Relaxed structures from a DFT study of the reaction O-H* + SiMe2(NMe2)2 → O-SiMe2(NMe2)* + HNMe2 (first ligand exchange) on amorphous SiO2 with 4.1 OH per nm²

They can include metastable forms and reference structures, such as a clean host or a free molecule. Learned potentials proposed many of the starting structures, and made any amorphous part.

A slab (C6H30N2O60Si30), relaxed in r2SCAN+rVV10 with the first 34 atoms held:
128
Lattice="12.0481 0 0 -0.1842 12.0409 0 0 0 27.5" pbc="T T F"
H 6.495 8.504 6
H 1.397 2.37 6.221
H 5.891 4.253 6.189
H 11.44 11.547 6.235
O 0.269 11.591 6.618
O 0.771 2.226 6.933
O 8.161 3.645 7.092
H 10.633 4.226 7.212
Si 6.606 3.958 7.436
Si 6.571 8.685 7.449
Si 0.771 0.764 7.654
O 7.192 10.182 7.743
H 2.94 4.14 7.884
Si 9.444 3.98 8.027
O 5.941 2.668 8.148
O 7.549 7.546 8.092
O 5.076 8.57 8.086
O 2.237 0.405 8.21
O 6.488 5.182 8.481
O 9.145 0.083 8.704
O 11.695 0.874 8.784
O 9.067 5.368 8.81
O 3.884 10.753 8.875
O 9.703 2.679 8.951
Si 7.654 6.183 8.968
Si 7.948 10.878 9
Si 3.326 0.06 9.347
Si 10.2 1.178 9.301
Si 4.285 9.267 9.312
O 8.806 9.659 9.647
O 2.968 8.441 9.835
O 6.863 11.426 10.101
O 5.329 9.28 10.562
O 2.308 11.819 10.685
Si 3.015 4.296 9.326
O 3.031 5.892 9.45
O 4.473 1.161 9.659
Si 5.364 2.513 9.667
O 4.378 3.74 9.992
O 1.795 3.6 10.139
O 7.32 6.418 10.536
Si 2.855 7.017 10.563
O 6.531 2.624 10.799
O 10.343 1.092 10.903
O 1.405 6.778 11.249
Si 9.193 9.474 11.218
O 11.723 3.268 11.546
O 10.677 10.001 11.508
O 4.134 7.028 11.575
Si 1.29 3.312 11.652
O 8.996 7.961 11.716
Si 7.103 11.492 11.705
O 9.039 3.179 11.783
Si 10.447 2.357 11.92
Si 4.962 8.399 11.91
O 7.956 0.865 12.043
Si 7.603 2.438 12.005
Si 7.656 7.076 11.968
Si 2.007 0.284 12.139
O 8.173 10.362 12.105
O 1.952 1.919 12.198
O 0.329 11.792 12.372
O 6.404 7.987 12.497
O 1.686 4.575 12.624
Si 1.171 6.128 12.722
O 5.859 11.327 12.728
Si 11.423 10.582 12.818
O 3.974 9.259 12.85
O 7.946 6.037 13.165
O 11.713 6.162 13.316
O 2.76 11.623 13.267
O 10.718 1.822 13.412
O 0.227 9.328 13.373
O 7.097 2.775 13.505
O 1.967 7.185 13.68
O 10.364 11.234 13.884
Si 3.366 10.275 13.955
H 3.676 4.362 14.161
H 4.272 6.013 14.35
Si 1.172 8.449 14.361
Si 5.944 11.287 14.379
Si 10.275 0.695 14.481
H 8.004 10.406 14.494
H 1.686 2.993 14.715
Si 8.291 6.421 14.721
O 9.739 7.163 14.736
O 8.724 0.99 14.813
H 5.286 4.647 14.85
C 4.251 5.019 14.811
Si 11.231 6.559 14.845
O 6.201 0.745 14.946
Si 7.347 1.879 14.863
O 2.288 9.488 14.883
O 7.125 10.278 14.87
O 4.565 10.683 14.941
H 3.172 2.128 15.128
H 7.042 8.261 15.154
O 7.154 7.331 15.4
O 0.175 7.737 15.422
C 2.261 2.571 15.54
O 8.455 5.057 15.602
O 11.165 0.791 15.833
O 11.215 5.265 15.799
H 9.387 4.907 15.86
H 1.672 1.757 15.97
H 7.583 3.712 16.054
N 3.664 5.09 16.14
O 7.247 2.797 16.167
H 0.032 4.95 16.315
H 10.889 1.45 16.472
H 4.417 6.999 16.629
Si 2.679 3.858 16.809
H 5.491 5.663 17.049
C 4.437 5.969 17.005
N 1.113 4.565 17.36
H 1.764 6.565 17.446
H 0.33 2.637 17.708
H 4.494 2.751 18.029
H 4.042 5.971 18.021
C 1.219 5.853 18.064
C 0.329 3.624 18.174
H 0.218 6.255 18.243
C 3.492 3.089 18.306
H 11.344 3.975 18.255
H 2.939 2.222 18.672
H 1.724 5.752 19.033
H 3.601 3.787 19.139
H 0.734 3.519 19.187

A slab (C6H30N2O60Si30), relaxed in r2SCAN+rVV10 with the first 34 atoms held:
128
Lattice="12.0481 0 0 -0.1842 12.0409 0 0 0 27.5" pbc="T T F"
H 6.495 8.504 6
H 1.397 2.37 6.221
H 5.891 4.253 6.189
H 11.44 11.547 6.235
O 0.269 11.591 6.618
O 0.771 2.226 6.933
O 8.161 3.645 7.092
H 10.633 4.226 7.212
Si 6.606 3.958 7.436
Si 6.571 8.685 7.449
Si 0.771 0.764 7.654
O 7.192 10.182 7.743
H 2.94 4.14 7.884
Si 9.444 3.98 8.027
O 5.941 2.668 8.148
O 7.549 7.546 8.092
O 5.076 8.57 8.086
O 2.237 0.405 8.21
O 6.488 5.182 8.481
O 9.145 0.083 8.704
O 11.695 0.874 8.784
O 9.067 5.368 8.81
O 3.884 10.753 8.875
O 9.703 2.679 8.951
Si 7.654 6.183 8.968
Si 7.948 10.878 9
Si 3.326 0.06 9.347
Si 10.2 1.178 9.301
Si 4.285 9.267 9.312
O 8.806 9.659 9.647
O 2.968 8.441 9.835
O 6.863 11.426 10.101
O 5.329 9.28 10.562
O 2.308 11.819 10.685
Si 3.021 4.296 9.327
O 3.035 5.893 9.448
O 4.471 1.163 9.66
Si 5.367 2.512 9.669
O 4.385 3.742 9.992
O 1.806 3.6 10.146
O 7.318 6.419 10.535
Si 2.856 7.017 10.563
O 6.528 2.615 10.809
O 10.345 1.092 10.902
O 1.407 6.775 11.248
Si 9.192 9.471 11.217
O 11.722 3.272 11.53
O 10.674 10.006 11.505
O 4.134 7.028 11.576
Si 1.288 3.316 11.655
O 8.999 7.957 11.713
Si 7.104 11.489 11.707
O 9.035 3.18 11.773
Si 10.445 2.365 11.909
Si 4.964 8.399 11.91
O 7.964 0.859 12.045
Si 7.606 2.431 12.011
Si 7.658 7.074 11.968
Si 2.006 0.285 12.138
O 8.168 10.354 12.104
O 1.947 1.922 12.212
O 0.328 11.797 12.38
O 6.405 7.986 12.497
O 1.671 4.575 12.634
Si 1.164 6.132 12.723
O 5.86 11.326 12.729
O 3.973 9.259 12.848
Si 11.412 10.59 12.817
O 7.947 6.031 13.161
O 11.704 6.181 13.306
O 2.758 11.627 13.27
O 10.721 1.837 13.401
O 0.219 9.339 13.376
O 7.118 2.762 13.517
O 1.963 7.192 13.679
O 10.352 11.249 13.877
Si 3.367 10.276 13.952
H 3.594 4.08 14.173
H 4.152 5.752 14.204
Si 1.164 8.455 14.358
Si 5.949 11.281 14.382
Si 10.287 0.72 14.485
H 8.012 10.414 14.536
Si 8.289 6.409 14.72
O 9.729 7.168 14.734
O 8.74 0.979 14.841
H 5.208 4.461 14.804
C 4.165 4.803 14.752
Si 11.223 6.567 14.84
Si 7.363 1.87 14.882
O 2.282 9.496 14.878
O 7.121 10.263 14.871
O 4.564 10.684 14.939
O 6.215 0.736 14.953
H 1.429 2.672 15.001
H 3.072 2.04 15.198
H 7.039 8.242 15.158
O 7.144 7.31 15.398
O 0.166 7.746 15.42
O 8.462 5.042 15.591
H 0.047 1.051 15.733
C 2.191 2.399 15.736
O 11.151 0.911 15.84
H 9.395 4.884 15.843
O 11.211 5.267 15.781
H 7.587 3.7 16.075
N 3.6 4.976 16.081
O 7.227 2.794 16.177
H 1.839 1.56 16.345
H 0.017 4.946 16.316
H 4.341 6.926 16.396
Si 2.622 3.817 16.872
H 5.438 5.639 16.9
C 4.381 5.931 16.855
N 1.063 4.559 17.374
H 1.761 6.546 17.431
H 0.099 2.699 17.685
H 4.009 6.014 17.876
H 4.444 2.774 18.137
C 1.199 5.856 18.057
C 0.229 3.658 18.188
H 0.207 6.283 18.225
H 11.285 4.1 18.316
C 3.46 3.167 18.408
H 2.895 2.357 18.874
H 1.697 5.76 19.03
H 0.657 3.486 19.182
H 3.616 3.937 19.166

A slab (C6H30N2O60Si30), relaxed in r2SCAN+rVV10 with the first 34 atoms held:
128
Lattice="12.0481 0 0 -0.1842 12.0409 0 0 0 27.5" pbc="T T F"
H 6.495 8.504 6
H 1.397 2.37 6.221
H 5.891 4.253 6.189
H 11.44 11.547 6.236
O 0.269 11.59 6.618
O 0.771 2.226 6.933
O 8.161 3.645 7.092
H 10.634 4.226 7.212
Si 6.606 3.958 7.436
Si 6.571 8.685 7.449
Si 0.771 0.764 7.654
O 7.192 10.182 7.744
H 2.94 4.14 7.884
Si 9.444 3.98 8.027
O 5.941 2.668 8.148
O 7.549 7.546 8.092
O 5.076 8.57 8.086
O 2.237 0.405 8.21
O 6.488 5.182 8.481
O 9.145 0.083 8.704
O 11.695 0.874 8.784
O 9.067 5.368 8.81
O 3.884 10.753 8.875
O 9.703 2.679 8.951
Si 7.654 6.183 8.968
Si 7.948 10.878 9
Si 3.326 0.06 9.346
Si 10.2 1.178 9.301
Si 4.285 9.267 9.312
O 8.806 9.659 9.647
O 2.968 8.441 9.835
O 6.863 11.426 10.101
O 5.329 9.28 10.562
O 2.308 11.819 10.685
Si 3.014 4.286 9.329
O 3 5.881 9.466
O 4.472 1.163 9.66
Si 5.368 2.513 9.67
O 4.385 3.744 9.991
O 1.804 3.564 10.136
O 7.315 6.417 10.534
Si 2.846 7.02 10.568
O 6.533 2.614 10.809
O 10.348 1.091 10.903
Si 9.197 9.465 11.213
O 1.394 6.806 11.262
O 10.685 9.981 11.494
O 11.728 3.267 11.555
O 4.129 7.026 11.574
Si 1.295 3.301 11.653
O 8.998 7.952 11.711
Si 7.107 11.484 11.705
O 9.043 3.171 11.785
Si 10.452 2.35 11.928
Si 4.96 8.396 11.908
Si 7.609 2.428 12.014
Si 7.654 7.076 11.965
Si 2.004 0.275 12.142
O 7.962 0.853 12.053
O 8.174 10.35 12.1
O 1.945 1.912 12.226
O 0.331 11.774 12.375
O 6.403 7.987 12.494
O 1.704 4.584 12.599
Si 1.17 6.129 12.722
O 5.862 11.312 12.725
O 3.967 9.253 12.848
Si 11.41 10.571 12.813
O 7.941 6.037 13.162
O 11.719 6.132 13.34
O 2.76 11.618 13.272
O 10.725 1.817 13.418
O 0.211 9.315 13.382
O 7.118 2.76 13.52
O 1.964 7.172 13.701
O 10.324 11.221 13.845
Si 3.367 10.269 13.955
Si 1.163 8.446 14.367
Si 5.955 11.268 14.375
Si 10.311 0.681 14.5
H 8.014 10.387 14.487
H 1.576 3.674 14.724
Si 8.27 6.426 14.719
O 9.725 7.164 14.737
O 8.766 1.002 14.862
Si 7.375 1.863 14.877
Si 11.214 6.559 14.853
O 2.283 9.486 14.882
O 7.134 10.253 14.859
O 4.571 10.675 14.938
O 6.237 0.718 14.95
H 7.032 8.273 15.145
O 7.136 7.342 15.391
O 0.169 7.726 15.432
H 0.971 2.23 15.543
O 8.415 5.063 15.601
C 1.615 3.102 15.65
O 11.271 0.693 15.778
H 2.649 2.764 15.792
H 9.349 4.888 15.83
O 11.143 5.276 15.824
H 2.191 5.602 15.962
H 7.542 3.707 16.058
O 7.231 2.785 16.177
H 11.941 4.73 16.194
H 11.278 1.369 16.513
N 1.162 3.953 16.769
C 2.083 5.093 16.923
H 3.086 4.781 17.242
H 9.337 2.492 17.605
H 10.325 3.96 17.628
H 1.686 5.811 17.64
H 2.194 1.008 17.8
N 11.385 2.177 18.031
C 10.167 2.995 18.108
Si 0.847 3.044 18.253
H 10.314 0.424 18.462
C 2.209 1.811 18.539
H 3.182 2.303 18.464
H 0.01 0.276 18.661
C 11.211 0.943 18.809
H 9.87 3.178 19.149
H 0.023 5.083 19.417
H 2.147 1.359 19.53
C 0.703 4.262 19.654
H 11.093 1.143 19.882
H 1.67 4.693 19.921
H 0.314 3.757 20.542

A slab (C4H23NO60Si30), relaxed in r2SCAN+rVV10 with the first 34 atoms held:
118
Lattice="12.0481 0 0 -0.1842 12.0409 0 0 0 27.5" pbc="T T F"
H 6.495 8.504 6
H 1.397 2.37 6.221
H 5.891 4.253 6.189
H 11.44 11.547 6.235
O 0.269 11.591 6.618
O 0.771 2.226 6.933
O 8.161 3.645 7.092
H 10.633 4.226 7.212
Si 6.606 3.958 7.436
Si 6.571 8.685 7.449
Si 0.771 0.764 7.654
O 7.192 10.182 7.743
H 2.94 4.14 7.884
Si 9.444 3.98 8.027
O 5.941 2.668 8.148
O 7.549 7.546 8.092
O 5.076 8.57 8.086
O 2.237 0.405 8.21
O 6.488 5.182 8.481
O 9.145 0.083 8.704
O 11.695 0.874 8.784
O 9.067 5.368 8.81
O 3.884 10.753 8.875
O 9.703 2.679 8.951
Si 7.654 6.183 8.968
Si 7.948 10.878 9
Si 3.326 0.06 9.347
Si 10.2 1.178 9.301
Si 4.285 9.267 9.312
O 8.806 9.659 9.647
O 2.968 8.441 9.835
O 6.863 11.426 10.101
O 5.329 9.28 10.562
O 2.308 11.819 10.685
Si 3.02 4.299 9.329
O 3.028 5.895 9.456
O 4.471 1.163 9.659
Si 5.363 2.513 9.666
O 4.388 3.747 9.991
O 1.81 3.599 10.149
O 7.31 6.424 10.531
Si 2.85 7.019 10.571
O 6.527 2.606 10.808
O 10.34 1.097 10.903
Si 9.194 9.468 11.217
O 1.403 6.781 11.263
O 11.725 3.287 11.524
O 10.671 10.004 11.516
O 4.13 7.031 11.581
Si 1.293 3.321 11.661
O 8.995 7.956 11.713
Si 7.104 11.486 11.702
O 9.034 3.181 11.76
Si 10.451 2.377 11.902
Si 4.961 8.401 11.914
Si 7.609 2.433 12.003
Si 7.653 7.073 11.964
Si 1.996 0.284 12.137
O 7.953 0.855 12.077
O 8.169 10.353 12.105
O 1.936 1.918 12.205
O 0.317 11.797 12.37
O 6.405 7.985 12.501
O 1.689 4.578 12.637
Si 1.166 6.13 12.738
O 5.851 11.299 12.707
Si 11.404 10.597 12.829
O 3.977 9.261 12.858
O 7.943 6.01 13.136
O 11.709 6.158 13.336
O 2.749 11.623 13.265
O 10.722 1.86 13.396
O 0.207 9.349 13.396
O 7.129 2.78 13.514
O 1.956 7.198 13.691
H 4.844 4.604 13.855
O 10.33 11.268 13.874
Si 3.358 10.278 13.957
H 3.905 2.294 14.075
Si 1.154 8.459 14.375
H 7.978 10.278 14.393
Si 5.956 11.242 14.353
Si 10.332 0.738 14.489
Si 8.293 6.331 14.706
O 9.708 7.135 14.74
H 3.51 5.231 14.838
O 7.123 10.218 14.837
O 6.284 0.698 14.908
O 8.814 1.109 14.927
Si 7.383 1.874 14.858
C 4.51 4.787 14.887
Si 11.215 6.565 14.862
O 2.28 9.497 14.885
O 4.561 10.703 14.937
H 2.574 2.964 15.027
C 3.595 2.569 15.093
H 7.009 8.127 15.206
H 5.177 5.526 15.332
O 7.13 7.192 15.42
O 0.151 7.748 15.426
O 8.586 4.968 15.518
H 3.576 1.66 15.693
N 4.485 3.56 15.667
O 11.339 0.787 15.751
H 7.942 4.273 15.757
O 11.301 5.289 15.847
H 10.426 4.889 15.983
O 7.15 2.834 16.135
H 11.425 1.608 16.24
Si 5.652 3.227 16.864
H 5.057 0.856 17.306
H 6.351 5.588 17.282
C 5.157 1.768 17.894
C 6.048 4.724 17.877
H 4.207 1.953 18.4
H 5.176 5.018 18.465
H 6.862 4.501 18.572
H 5.914 1.586 18.66

A slab (C4H23NO60Si30), relaxed in r2SCAN+rVV10 with the first 34 atoms held:
118
Lattice="12.0481 0 0 -0.1842 12.0409 0 0 0 27.5" pbc="T T F"
H 6.495 8.504 6
H 1.397 2.37 6.221
H 5.891 4.253 6.189
H 11.44 11.547 6.235
O 0.269 11.591 6.618
O 0.771 2.226 6.933
O 8.161 3.645 7.092
H 10.633 4.226 7.212
Si 6.606 3.958 7.436
Si 6.571 8.685 7.449
Si 0.771 0.764 7.654
O 7.192 10.182 7.743
H 2.94 4.14 7.884
Si 9.444 3.98 8.027
O 5.941 2.668 8.148
O 7.549 7.546 8.092
O 5.076 8.57 8.086
O 2.237 0.405 8.21
O 6.488 5.182 8.481
O 9.145 0.083 8.704
O 11.695 0.874 8.784
O 9.067 5.368 8.81
O 3.884 10.753 8.875
O 9.703 2.679 8.951
Si 7.654 6.183 8.968
Si 7.948 10.878 9
Si 3.326 0.06 9.347
Si 10.2 1.178 9.301
Si 4.285 9.267 9.312
O 8.806 9.659 9.647
O 2.968 8.441 9.835
O 6.863 11.426 10.101
O 5.329 9.28 10.562
O 2.308 11.819 10.685
Si 3.018 4.299 9.329
O 3.023 5.894 9.458
O 4.471 1.163 9.66
Si 5.364 2.513 9.667
O 4.387 3.747 9.99
O 1.809 3.599 10.152
O 7.311 6.428 10.53
Si 2.85 7.02 10.573
O 6.528 2.61 10.808
O 10.342 1.097 10.903
Si 9.194 9.468 11.215
O 1.406 6.786 11.272
O 11.728 3.284 11.533
O 10.672 10.007 11.504
O 4.133 7.03 11.58
Si 1.296 3.322 11.666
O 8.997 7.957 11.715
Si 7.103 11.486 11.702
O 9.038 3.179 11.769
Si 10.455 2.372 11.909
Si 4.963 8.399 11.913
Si 7.61 2.432 12.004
Si 7.656 7.072 11.964
Si 1.999 0.288 12.136
O 7.954 0.854 12.068
O 8.17 10.353 12.106
O 1.945 1.922 12.208
O 0.317 11.806 12.366
O 6.406 7.984 12.504
O 1.691 4.581 12.641
Si 1.168 6.13 12.746
O 5.851 11.3 12.707
Si 11.411 10.597 12.814
O 3.975 9.259 12.856
O 7.95 6.005 13.129
O 11.711 6.168 13.343
O 2.75 11.624 13.264
O 10.728 1.851 13.402
O 0.225 9.352 13.369
O 7.125 2.77 13.514
O 1.96 7.196 13.701
H 4.769 4.527 13.861
O 10.336 11.252 13.872
Si 3.359 10.279 13.953
H 3.845 2.232 14.166
H 7.96 10.258 14.348
Si 1.158 8.465 14.365
Si 5.954 11.241 14.354
Si 10.326 0.731 14.484
Si 8.307 6.301 14.702
O 9.707 7.129 14.743
O 7.127 10.223 14.834
O 6.263 0.698 14.915
O 8.793 1.057 14.895
Si 7.379 1.858 14.855
C 4.496 4.735 14.906
H 3.5 5.191 14.904
Si 11.221 6.578 14.871
O 2.276 9.506 14.885
O 4.561 10.695 14.937
C 3.58 2.525 15.191
H 2.557 2.921 15.167
H 6.994 8.071 15.211
H 5.198 5.471 15.298
O 7.133 7.141 15.431
O 0.14 7.785 15.419
O 8.623 4.932 15.487
O 11.321 0.928 15.741
N 4.499 3.521 15.707
H 7.983 4.241 15.748
H 3.586 1.627 15.807
O 11.359 5.332 15.88
H 10.54 4.828 15.985
O 7.176 2.815 16.137
H 11.354 0.258 16.425
Si 5.69 3.216 16.886
H 6.357 5.593 17.253
H 5.132 0.847 17.381
C 6.099 4.73 17.87
C 5.225 1.772 17.951
H 4.278 1.954 18.464
H 6.947 4.533 18.53
H 5.246 5.012 18.491
H 5.993 1.618 18.712

A slab (C4H23NO60Si30), relaxed in r2SCAN+rVV10 with the first 34 atoms held:
118
Lattice="12.0481 0 0 -0.1842 12.0409 0 0 0 27.5" pbc="T T F"
H 6.495 8.504 6
H 1.397 2.37 6.221
H 5.891 4.253 6.189
H 11.44 11.547 6.235
O 0.269 11.591 6.618
O 0.771 2.226 6.933
O 8.161 3.645 7.092
H 10.633 4.226 7.212
Si 6.606 3.958 7.436
Si 6.571 8.685 7.449
Si 0.771 0.764 7.654
O 7.192 10.182 7.743
H 2.94 4.14 7.884
Si 9.444 3.98 8.027
O 5.941 2.668 8.148
O 7.549 7.546 8.092
O 5.076 8.57 8.086
O 2.237 0.405 8.21
O 6.488 5.182 8.481
O 9.145 0.083 8.704
O 11.695 0.874 8.784
O 9.067 5.368 8.81
O 3.884 10.753 8.875
O 9.703 2.679 8.951
Si 7.654 6.183 8.968
Si 7.948 10.878 9
Si 3.326 0.06 9.347
Si 10.2 1.178 9.301
Si 4.285 9.267 9.312
O 8.806 9.659 9.647
O 2.968 8.441 9.835
O 6.863 11.426 10.101
O 5.329 9.28 10.562
O 2.308 11.819 10.685
Si 3.012 4.294 9.331
O 2.994 5.889 9.473
O 4.47 1.166 9.662
Si 5.367 2.516 9.671
O 4.384 3.749 9.987
O 1.805 3.583 10.153
O 7.319 6.418 10.536
Si 2.845 7.024 10.58
O 6.527 2.624 10.817
O 10.359 1.095 10.901
Si 9.203 9.469 11.211
O 1.405 6.802 11.302
O 10.697 9.979 11.479
O 11.731 3.279 11.568
O 4.131 7.032 11.582
Si 1.3 3.312 11.67
O 9.003 7.956 11.711
Si 7.117 11.489 11.704
O 9.047 3.18 11.775
Si 10.453 2.358 11.919
Si 4.961 8.404 11.911
O 7.975 0.861 12.03
Si 7.615 2.432 12.012
Si 7.655 7.084 11.965
Si 2.013 0.282 12.141
O 8.188 10.36 12.098
O 1.951 1.916 12.22
O 0.34 11.779 12.376
O 6.407 8 12.489
O 1.704 4.576 12.64
O 5.877 11.326 12.731
Si 1.188 6.123 12.765
O 3.964 9.265 12.843
Si 11.433 10.56 12.795
O 7.938 6.055 13.173
O 0.251 9.305 13.339
O 2.775 11.639 13.273
O 10.72 1.811 13.405
O 11.732 6.125 13.394
O 7.151 2.748 13.53
O 1.976 7.172 13.739
O 10.352 11.192 13.843
Si 3.38 10.288 13.953
Si 1.185 8.466 14.368
Si 5.971 11.279 14.383
Si 10.326 0.658 14.473
H 8.041 10.432 14.546
Si 8.24 6.477 14.728
O 9.705 7.207 14.745
O 8.772 0.919 14.823
Si 7.417 1.841 14.882
H 1.899 2.348 14.92
H 0.453 3.323 14.891
Si 11.198 6.637 14.864
O 2.291 9.516 14.885
O 7.147 10.259 14.863
O 4.588 10.674 14.934
O 6.248 0.727 14.964
H 7.041 8.36 15.134
O 7.114 7.42 15.364
O 0.155 7.794 15.431
C 1.172 2.846 15.564
O 8.356 5.128 15.632
O 11.266 0.765 15.752
O 11.096 5.393 15.915
H 9.254 4.98 15.971
H 1.716 3.617 16.119
H 7.566 3.703 16.057
H 11.857 4.833 16.088
O 7.356 2.757 16.187
H 3.163 1.448 16.633
Si 0.281 1.64 16.673
H 3.05 11.734 16.823
C 2.843 0.618 17.261
N 1.399 0.57 17.377
H 10.421 3.03 17.445
H 1.074 10.536 17.722
C 11.256 2.507 17.921
H 3.317 0.741 18.243
C 0.751 11.486 18.167
H 11.709 11.47 18.22
H 11.823 3.227 18.515
H 10.817 1.786 18.614
H 1.141 11.526 19.192

A slab (C4H23NO60Si30), relaxed in r2SCAN+rVV10 with the first 34 atoms held:
118
Lattice="12.0481 0 0 -0.1842 12.0409 0 0 0 27.5" pbc="T T F"
H 6.495 8.504 6
H 1.397 2.37 6.221
H 5.891 4.253 6.189
H 11.44 11.547 6.236
O 0.269 11.59 6.618
O 0.771 2.226 6.933
O 8.161 3.645 7.092
H 10.634 4.226 7.212
Si 6.606 3.958 7.436
Si 6.571 8.685 7.449
Si 0.771 0.764 7.654
O 7.192 10.182 7.744
H 2.94 4.14 7.884
Si 9.444 3.98 8.027
O 5.941 2.668 8.148
O 7.549 7.546 8.092
O 5.076 8.57 8.086
O 2.237 0.405 8.21
O 6.488 5.182 8.481
O 9.145 0.083 8.704
O 11.695 0.874 8.784
O 9.067 5.368 8.81
O 3.884 10.753 8.875
O 9.703 2.679 8.951
Si 7.654 6.183 8.968
Si 7.948 10.878 9
Si 3.326 0.06 9.346
Si 10.2 1.178 9.301
Si 4.285 9.267 9.312
O 8.806 9.659 9.647
O 2.968 8.441 9.835
O 6.863 11.426 10.101
O 5.329 9.28 10.562
O 2.308 11.819 10.685
Si 3.018 4.291 9.325
O 3.006 5.886 9.459
O 4.469 1.165 9.66
Si 5.365 2.514 9.668
O 4.386 3.748 9.989
O 1.81 3.565 10.13
O 7.319 6.416 10.536
Si 2.845 7.019 10.567
O 6.529 2.616 10.805
O 10.353 1.099 10.902
Si 9.189 9.474 11.221
O 1.394 6.787 11.259
O 11.732 3.285 11.535
O 10.667 10.002 11.537
Si 1.301 3.304 11.646
O 4.128 7.026 11.573
O 8.995 7.959 11.71
Si 7.102 11.495 11.706
O 9.037 3.188 11.761
Si 10.449 2.378 11.901
Si 4.959 8.396 11.909
O 7.967 0.863 12.043
Si 7.609 2.437 12.005
Si 7.654 7.077 11.967
Si 2.004 0.269 12.142
O 8.165 10.358 12.106
O 1.937 1.905 12.214
O 0.333 11.766 12.39
O 6.402 7.99 12.49
O 1.721 4.571 12.602
Si 1.178 6.112 12.724
O 5.854 11.337 12.724
O 3.97 9.254 12.85
Si 11.408 10.576 12.853
O 7.942 6.048 13.17
O 11.728 6.091 13.344
O 2.755 11.612 13.275
O 10.719 1.855 13.395
O 0.181 9.31 13.432
O 7.125 2.772 13.511
O 1.964 7.173 13.687
O 10.364 11.264 13.915
Si 3.362 10.262 13.96
Si 1.157 8.421 14.386
Si 5.942 11.292 14.376
Si 10.304 0.744 14.49
H 8.014 10.446 14.518
H 1.069 2.423 14.65
Si 8.266 6.46 14.725
O 9.741 7.161 14.735
O 8.755 1.005 14.848
O 6.226 0.744 14.948
Si 7.368 1.884 14.876
Si 11.212 6.509 14.857
O 2.278 9.473 14.884
O 7.127 10.284 14.861
O 4.564 10.685 14.937
H 1.988 3.856 15.13
H 7.056 8.344 15.121
O 7.149 7.412 15.369
O 0.182 7.663 15.442
C 1.551 2.921 15.489
O 8.372 5.112 15.633
O 11.244 0.949 15.772
O 11.076 5.222 15.812
H 2.371 2.289 15.853
H 9.307 4.945 15.878
H 11.686 4.407 15.995
H 7.528 3.74 16.051
O 7.25 2.807 16.171
N 0.559 3.208 16.536
Si 11.703 1.79 17.102
H 1.561 4.916 17.259
H 1.613 0.333 17.499
H 9.624 3.083 17.495
C 1.191 3.958 17.636
C 0.754 0.668 18.085
C 10.227 2.367 18.056
H 2.037 3.415 18.072
H 9.579 1.517 18.282
H 0.46 4.168 18.418
H 0.016 11.818 18.389
H 1.129 1.149 18.99
H 10.505 2.828 19.006

A slab (C4H23NO60Si30), relaxed in r2SCAN+rVV10 with the first 34 atoms held:
118
Lattice="12.0481 0 0 -0.1842 12.0409 0 0 0 27.5" pbc="T T F"
H 6.495 8.504 6
H 1.397 2.37 6.221
H 5.891 4.253 6.189
H 11.44 11.547 6.235
O 0.269 11.591 6.618
O 0.771 2.226 6.933
O 8.161 3.645 7.092
H 10.633 4.226 7.212
Si 6.606 3.958 7.436
Si 6.571 8.685 7.449
Si 0.771 0.764 7.654
O 7.192 10.182 7.743
H 2.94 4.14 7.884
Si 9.444 3.98 8.027
O 5.941 2.668 8.148
O 7.549 7.546 8.092
O 5.076 8.57 8.086
O 2.237 0.405 8.21
O 6.488 5.182 8.481
O 9.145 0.083 8.704
O 11.695 0.874 8.784
O 9.067 5.368 8.81
O 3.884 10.753 8.875
O 9.703 2.679 8.951
Si 7.654 6.183 8.968
Si 7.948 10.878 9
Si 3.326 0.06 9.347
Si 10.2 1.178 9.301
Si 4.285 9.267 9.312
O 8.806 9.659 9.647
O 2.968 8.441 9.835
O 6.863 11.426 10.101
O 5.329 9.28 10.562
O 2.308 11.819 10.685
Si 3.022 4.288 9.324
O 3.025 5.885 9.444
O 4.469 1.164 9.661
Si 5.366 2.512 9.663
O 4.388 3.744 9.992
O 1.812 3.57 10.133
O 7.343 6.411 10.545
Si 2.848 7.013 10.553
O 6.545 2.623 10.779
O 10.347 1.094 10.903
O 1.393 6.769 11.231
Si 9.185 9.485 11.219
O 11.747 3.265 11.547
O 10.663 10.031 11.504
O 4.119 7.022 11.574
Si 1.315 3.295 11.652
O 9.021 7.966 11.705
Si 7.093 11.49 11.718
O 9.052 3.181 11.764
Si 10.459 2.363 11.914
Si 4.966 8.386 11.903
Si 7.613 2.444 11.985
Si 7.689 7.08 11.975
Si 1.995 0.275 12.133
O 7.947 0.867 12.055
O 8.15 10.348 12.1
O 1.968 1.908 12.22
O 0.309 11.811 12.354
O 6.397 7.946 12.487
O 1.738 4.563 12.607
Si 1.168 6.094 12.691
O 5.847 11.328 12.744
Si 11.393 10.615 12.817
O 3.99 9.231 12.877
O 8.044 6.067 13.182
O 11.702 6.063 13.282
O 2.713 11.581 13.267
O 10.725 1.848 13.413
O 0.195 9.36 13.387
O 7.094 2.827 13.469
O 1.914 7.172 13.669
O 10.369 11.275 13.899
Si 3.35 10.254 13.957
Si 1.104 8.428 14.347
Si 5.943 11.34 14.404
Si 10.254 0.733 14.492
Si 8.325 6.576 14.717
H 4.815 7.25 14.704
O 8.731 1.105 14.834
Si 7.34 1.941 14.834
H 4.424 5.54 14.836
H 7.5 9.626 14.774
O 6.175 0.826 14.93
Si 11.422 6.26 14.897
O 2.264 9.438 14.879
O 4.529 10.731 14.937
O 7.969 8.087 14.991
O 7.185 10.542 14.996
O 9.845 6.178 15.135
C 4.613 6.448 15.416
O 0.065 7.684 15.363
H 11.86 4.219 15.709
O 7.376 5.646 15.729
O 0.138 5.121 15.764
O 11.107 0.933 15.862
H 7.438 3.867 15.929
H 11.861 0.358 15.999
H 3.693 6.69 15.953
O 7.254 2.928 16.102
H 7.186 8.118 16.169
Si 6.047 6.172 16.535
H 4.874 8.908 16.605
N 6.613 7.821 17.112
C 5.561 8.805 17.441
H 5.345 4.126 17.647
H 6.024 9.775 17.621
H 8.414 7.04 17.886
C 5.706 5.097 17.992
C 7.646 7.759 18.17
H 5.016 8.488 18.333
H 8.106 8.742 18.274
H 6.602 4.914 18.587
H 4.939 5.535 18.635
H 7.2 7.461 19.12
